Relaxed structures from a DFT study of CoCp(CO)2 adsorbed on Co(0001)

They can include metastable forms and reference structures, such as a clean host or a free molecule. Learned potentials proposed many of the starting structures, and made any amorphous part.

A slab (C7Co101H5O2, net moment 163.5 μB), relaxed in rev-vdW-DF2 with the first 50 atoms held:
115
Lattice="12.3913 0 0 -6.1956 10.7311 0 0 0 25" pbc="T T F"
Co 0 1.431 6
Co 2.478 1.431 6
Co 4.956 1.431 6
Co 7.435 1.431 6
Co 9.913 1.431 6
Co -1.239 3.577 6
Co 1.239 3.577 6
Co 3.717 3.577 6
Co 6.196 3.577 6
Co 8.674 3.577 6
Co -2.478 5.723 6
Co 0 5.723 6
Co 2.478 5.723 6
Co 4.957 5.723 6
Co 7.435 5.723 6
Co -3.717 7.87 6
Co -1.239 7.87 6
Co 1.239 7.87 6
Co 3.717 7.87 6
Co 6.196 7.87 6
Co -4.957 10.016 6
Co -2.478 10.016 6
Co 0 10.016 6
Co 2.478 10.016 6
Co 4.957 10.016 6
Co 1.239 0.715 8.001
Co 3.717 0.715 8.001
Co 6.196 0.715 8.001
Co 8.674 0.715 8.001
Co 11.152 0.715 8.001
Co 0 2.862 8.001
Co 2.478 2.862 8.001
Co 4.957 2.862 8.001
Co 7.435 2.862 8.001
Co 9.913 2.862 8.001
Co -1.239 5.008 8.001
Co 1.239 5.008 8.001
Co 3.717 5.008 8.001
Co 6.196 5.008 8.001
Co 8.674 5.008 8.001
Co -2.478 7.154 8.001
Co 0 7.154 8.001
Co 2.478 7.154 8.001
Co 4.957 7.154 8.001
Co 7.435 7.154 8.001
Co -3.717 9.3 8.001
Co -1.239 9.3 8.001
Co 1.239 9.3 8.001
Co 3.717 9.3 8.001
Co 6.196 9.3 8.001
Co 0.001 1.433 10.023
Co 2.479 1.44 10.035
Co 4.951 1.44 10.035
Co 7.43 1.433 10.022
Co 9.911 1.417 10.046
Co -1.248 3.569 10.049
Co 1.24 3.583 10.039
Co 3.715 3.586 10.044
Co 6.192 3.583 10.039
Co 8.68 3.569 10.049
Co -2.48 5.72 10.04
Co -0.002 5.718 10.039
Co 2.48 5.734 10.042
Co 4.951 5.734 10.043
Co 7.434 5.718 10.039
Co -3.717 7.867 10.036
Co -1.242 7.867 10.036
Co 1.238 7.874 10.041
Co 6.193 7.874 10.041
Co -4.964 10.015 10.036
Co -2.48 10.021 10.034
Co 0.004 10.014 10.037
Co 3.715 7.904 10.079
Co 2.482 10.014 10.072
Co 4.949 10.014 10.072
Co 6.155 0.741 11.949
Co 1.273 0.742 11.95
Co 3.714 0.723 11.978
Co 8.607 0.756 12.016
Co 11.213 0.756 12.017
Co 9.911 2.834 12.023
Co 0.013 2.879 11.967
Co 2.48 2.876 11.985
Co 4.949 2.875 11.984
Co 7.418 2.878 11.966
Co -1.247 4.994 11.983
Co 1.237 5.012 11.986
Co 3.714 5.014 11.987
Co 6.192 5.011 11.985
Co 8.677 4.995 11.982
Co -2.48 7.142 11.98
Co -0.02 7.126 11.967
Co 2.484 7.146 11.98
Co 4.945 7.146 11.98
Co 7.45 7.126 11.965
Co -3.698 9.298 11.962
Co -1.264 9.297 11.963
Co 1.182 9.26 12.006
Co 6.249 9.262 12.004
Co 3.715 9.342 12.255
C 5.132 10.15 13.466
C 2.287 10.155 13.465
Co 9.908 0.476 14.101
O 1.34 9.604 14.057
O 6.08 9.598 14.056
H 9.941 3.356 14.544
C 9.925 2.38 15.028
H -0.286 1.88 15.235
H 7.732 1.936 15.213
C 8.761 1.646 15.411
C 11.067 1.616 15.423
C 9.186 0.446 16.068
C 10.605 0.428 16.076
H 2.335 10.395 16.443
H 5.04 10.361 16.459

A slab (C7Co101H5O2, net moment 163.7 μB), relaxed in rev-vdW-DF2 with the first 50 atoms held:
115
Lattice="12.3913 0 0 -6.1956 10.7311 0 0 0 25" pbc="T T F"
Co 0 1.431 6
Co 2.478 1.431 6
Co 4.956 1.431 6
Co 7.435 1.431 6
Co 9.913 1.431 6
Co -1.239 3.577 6
Co 1.239 3.577 6
Co 3.717 3.577 6
Co 6.196 3.577 6
Co 8.674 3.577 6
Co -2.478 5.723 6
Co 0 5.723 6
Co 2.478 5.723 6
Co 4.957 5.723 6
Co 7.435 5.723 6
Co -3.717 7.87 6
Co -1.239 7.87 6
Co 1.239 7.87 6
Co 3.717 7.87 6
Co 6.196 7.87 6
Co -4.957 10.016 6
Co -2.478 10.016 6
Co 0 10.016 6
Co 2.478 10.016 6
Co 4.957 10.016 6
Co 1.239 0.715 8.001
Co 3.717 0.715 8.001
Co 6.196 0.715 8.001
Co 8.674 0.715 8.001
Co 11.152 0.715 8.001
Co 0 2.862 8.001
Co 2.478 2.862 8.001
Co 4.957 2.862 8.001
Co 7.435 2.862 8.001
Co 9.913 2.862 8.001
Co -1.239 5.008 8.001
Co 1.239 5.008 8.001
Co 3.717 5.008 8.001
Co 6.196 5.008 8.001
Co 8.674 5.008 8.001
Co -2.478 7.154 8.001
Co 0 7.154 8.001
Co 2.478 7.154 8.001
Co 4.957 7.154 8.001
Co 7.435 7.154 8.001
Co -3.717 9.3 8.001
Co -1.239 9.3 8.001
Co 1.239 9.3 8.001
Co 3.717 9.3 8.001
Co 6.196 9.3 8.001
Co -0.002 1.434 10.039
Co 2.477 1.431 10.043
Co 4.958 1.429 10.04
Co 7.435 1.423 10.031
Co 9.917 1.438 10.045
Co 1.236 3.58 10.04
Co 3.714 3.576 10.04
Co 6.191 3.585 10.044
Co 8.677 3.569 10.043
Co -0.012 5.718 10.043
Co 2.474 5.724 10.041
Co -3.719 7.865 10.024
Co -1.225 7.875 10.008
Co 1.245 7.866 10.043
Co 3.723 7.864 10.046
Co -4.958 10.016 10.039
Co -2.477 10.019 10.032
Co 0.009 10.015 10.036
Co 2.485 10.01 10.042
Co 4.961 10.008 10.042
Co -1.249 3.591 10.077
Co -2.485 5.728 10.053
Co 4.958 5.717 10.051
Co 7.428 5.721 10.062
Co 6.21 7.856 10.063
Co 7.404 2.817 11.949
Co -2.442 7.244 11.942
Co 1.239 0.714 11.981
Co 3.712 0.715 11.986
Co 6.187 0.705 11.982
Co 8.667 0.69 11.971
Co 11.167 0.69 11.973
Co 4.933 2.846 11.973
Co 9.919 2.807 12.03
Co 0.019 2.868 11.976
Co 2.472 2.861 11.981
Co 8.648 4.946 12.048
Co 1.211 5.013 11.983
Co 3.683 5.003 11.973
Co 6.144 4.988 12.036
Co 2.471 7.149 11.986
Co 0.006 7.166 11.971
Co 4.95 7.169 11.978
Co -3.717 9.32 11.966
Co -1.226 9.323 11.959
Co 1.24 9.297 11.986
Co 3.722 9.296 11.986
Co 6.213 9.288 11.985
Co -1.274 5.064 12.111
Co 7.488 7.163 12.094
C 7.538 5.756 13.443
C -2.442 4.355 13.473
Co -3.005 6.139 14.003
O 9.982 3.316 14.144
O 6.611 5.308 14.132
H -2.688 8.95 14.704
H -0.508 7.353 14.862
C -2.663 7.938 15.099
C -1.515 7.1 15.187
C -3.776 7.21 15.63
H 7.588 7.566 15.674
C -1.92 5.861 15.78
H -1.277 5.001 15.952
C -3.313 5.929 16.063
H 8.466 5.135 16.482

A slab (C7Co101H5O2, net moment 163.5 μB), relaxed in rev-vdW-DF2 with the first 50 atoms held:
115
Lattice="12.3913 0 0 -6.1956 10.7311 0 0 0 25" pbc="T T F"
Co 0 1.431 6
Co 2.478 1.431 6
Co 4.956 1.431 6
Co 7.435 1.431 6
Co 9.913 1.431 6
Co -1.239 3.577 6
Co 1.239 3.577 6
Co 3.717 3.577 6
Co 6.196 3.577 6
Co 8.674 3.577 6
Co -2.478 5.723 6
Co 0 5.723 6
Co 2.478 5.723 6
Co 4.957 5.723 6
Co 7.435 5.723 6
Co -3.717 7.87 6
Co -1.239 7.87 6
Co 1.239 7.87 6
Co 3.717 7.87 6
Co 6.196 7.87 6
Co -4.957 10.016 6
Co -2.478 10.016 6
Co 0 10.016 6
Co 2.478 10.016 6
Co 4.957 10.016 6
Co 1.239 0.715 8.001
Co 3.717 0.715 8.001
Co 6.196 0.715 8.001
Co 8.674 0.715 8.001
Co 11.152 0.715 8.001
Co 0 2.862 8.001
Co 2.478 2.862 8.001
Co 4.957 2.862 8.001
Co 7.435 2.862 8.001
Co 9.913 2.862 8.001
Co -1.239 5.008 8.001
Co 1.239 5.008 8.001
Co 3.717 5.008 8.001
Co 6.196 5.008 8.001
Co 8.674 5.008 8.001
Co -2.478 7.154 8.001
Co 0 7.154 8.001
Co 2.478 7.154 8.001
Co 4.957 7.154 8.001
Co 7.435 7.154 8.001
Co -3.717 9.3 8.001
Co -1.239 9.3 8.001
Co 1.239 9.3 8.001
Co 3.717 9.3 8.001
Co 6.196 9.3 8.001
Co -0.002 1.429 10.023
Co 2.475 1.438 10.036
Co 4.958 1.432 10.036
Co 7.437 1.434 10.04
Co 9.916 1.442 10.049
Co -1.228 3.586 10.046
Co 3.712 3.577 10.041
Co 6.199 3.58 10.039
Co 8.684 3.576 10.049
Co -2.482 5.726 10.022
Co 4.944 5.722 10.043
Co 7.428 5.724 10.039
Co -3.728 7.87 10.035
Co -1.236 7.867 10.036
Co 1.235 7.869 10.04
Co 3.709 7.863 10.042
Co 6.187 7.867 10.044
Co -4.964 10.011 10.035
Co -2.484 10.015 10.034
Co 0.001 10.019 10.036
Co 2.482 10.02 10.039
Co 4.952 10.012 10.039
Co 1.237 3.585 10.073
Co 0.004 5.721 10.073
Co 2.448 5.708 10.079
Co -2.521 7.176 11.949
Co 1.233 0.673 11.951
Co 3.729 0.7 11.962
Co 6.205 0.723 11.98
Co 8.682 0.729 11.982
Co 11.144 0.695 11.967
Co -0.005 2.788 12.017
Co 2.537 2.834 12.004
Co 4.988 2.862 11.965
Co 7.448 2.865 11.983
Co 9.937 2.876 12.022
Co -1.308 5.046 12.016
Co 3.718 5.022 11.98
Co 6.19 5.009 11.985
Co 8.651 5.014 11.966
Co 0.006 7.224 12.005
Co 2.488 7.153 11.979
Co 4.95 7.153 11.987
Co 7.419 7.154 11.984
Co -3.725 9.3 11.978
Co -1.248 9.323 11.963
Co 1.254 9.332 11.966
Co 3.713 9.3 11.985
Co 6.184 9.291 11.985
Co 1.201 4.989 12.255
C 1.211 3.361 13.467
C -0.216 5.819 13.466
O 2.163 2.818 14.058
Co -0.418 4.058 14.102
O -0.21 6.915 14.057
H 9.537 2.521 14.544
C 10.355 3.053 15.028
H -2.815 5.153 15.187
H -0.465 1.465 15.262
C -0.788 2.489 15.437
C -2.027 4.433 15.396
C -0.024 3.513 16.085
C -0.787 4.71 16.059
H -0.469 5.682 16.424
H 0.983 3.401 16.477

A slab (C7Co101H5O2, net moment 163.5 μB), relaxed in rev-vdW-DF2 with the first 50 atoms held:
115
Lattice="12.3913 0 0 -6.1956 10.7311 0 0 0 25" pbc="T T F"
Co 0 1.431 6
Co 2.478 1.431 6
Co 4.956 1.431 6
Co 7.435 1.431 6
Co 9.913 1.431 6
Co -1.239 3.577 6
Co 1.239 3.577 6
Co 3.717 3.577 6
Co 6.196 3.577 6
Co 8.674 3.577 6
Co -2.478 5.723 6
Co 0 5.723 6
Co 2.478 5.723 6
Co 4.957 5.723 6
Co 7.435 5.723 6
Co -3.717 7.87 6
Co -1.239 7.87 6
Co 1.239 7.87 6
Co 3.717 7.87 6
Co 6.196 7.87 6
Co -4.957 10.016 6
Co -2.478 10.016 6
Co 0 10.016 6
Co 2.478 10.016 6
Co 4.957 10.016 6
Co 1.239 0.715 8.001
Co 3.717 0.715 8.001
Co 6.196 0.715 8.001
Co 8.674 0.715 8.001
Co 11.152 0.715 8.001
Co 0 2.862 8.001
Co 2.478 2.862 8.001
Co 4.957 2.862 8.001
Co 7.435 2.862 8.001
Co 9.913 2.862 8.001
Co -1.239 5.008 8.001
Co 1.239 5.008 8.001
Co 3.717 5.008 8.001
Co 6.196 5.008 8.001
Co 8.674 5.008 8.001
Co -2.478 7.154 8.001
Co 0 7.154 8.001
Co 2.478 7.154 8.001
Co 4.957 7.154 8.001
Co 7.435 7.154 8.001
Co -3.717 9.3 8.001
Co -1.239 9.3 8.001
Co 1.239 9.3 8.001
Co 3.717 9.3 8.001
Co 6.196 9.3 8.001
Co -0.005 1.442 10.043
Co 2.477 1.426 10.039
Co 4.955 1.427 10.04
Co 7.433 1.425 10.039
Co 9.915 1.442 10.042
Co 1.236 3.582 10.041
Co 3.717 3.575 10.036
Co 6.193 3.575 10.036
Co 8.672 3.581 10.04
Co 2.471 5.722 10.036
Co 4.954 5.729 10.034
Co 7.438 5.722 10.036
Co -3.722 7.872 10.022
Co -1.241 7.856 10.046
Co 1.24 7.872 10.023
Co 3.718 7.879 10.035
Co 6.19 7.879 10.035
Co -4.96 10.022 10.039
Co -2.472 10.008 10.049
Co -0.009 10.008 10.049
Co 2.479 10.021 10.039
Co 4.955 10.024 10.044
Co -1.241 3.611 10.08
Co -2.475 5.721 10.072
Co -0.008 5.722 10.072
Co 7.394 7.179 11.949
Co 1.235 0.719 11.985
Co 3.721 0.702 11.983
Co 6.188 0.702 11.982
Co 8.672 0.719 11.985
Co 11.149 0.721 11.987
Co 2.493 2.834 11.965
Co 4.955 2.849 11.98
Co 7.414 2.833 11.967
Co -0.012 2.853 11.98
Co 9.919 2.854 11.98
Co 1.292 4.97 12.004
Co 3.736 5.005 11.962
Co 6.171 5.004 11.963
Co 8.617 4.968 12.005
Co -2.545 7.195 12.016
Co 0.061 7.195 12.016
Co 2.512 7.18 11.95
Co 4.953 7.161 11.978
Co -3.734 9.317 11.966
Co -1.24 9.273 12.023
Co 1.252 9.318 11.967
Co 3.72 9.314 11.985
Co 6.188 9.314 11.984
Co -1.242 5.05 12.255
C -2.67 5.864 13.465
C 0.174 5.856 13.467
O 1.122 5.305 14.058
O 8.773 5.312 14.056
Co -1.245 6.915 14.101
H -1.122 9.793 14.544
C -1.179 8.818 15.028
H -3.388 8.452 15.184
H 0.98 8.243 15.264
C -0.07 8.016 15.439
C -2.373 8.126 15.395
C -0.58 6.844 16.086
C -1.998 6.912 16.058
H -2.685 6.153 16.422
H 0.017 6.026 16.479
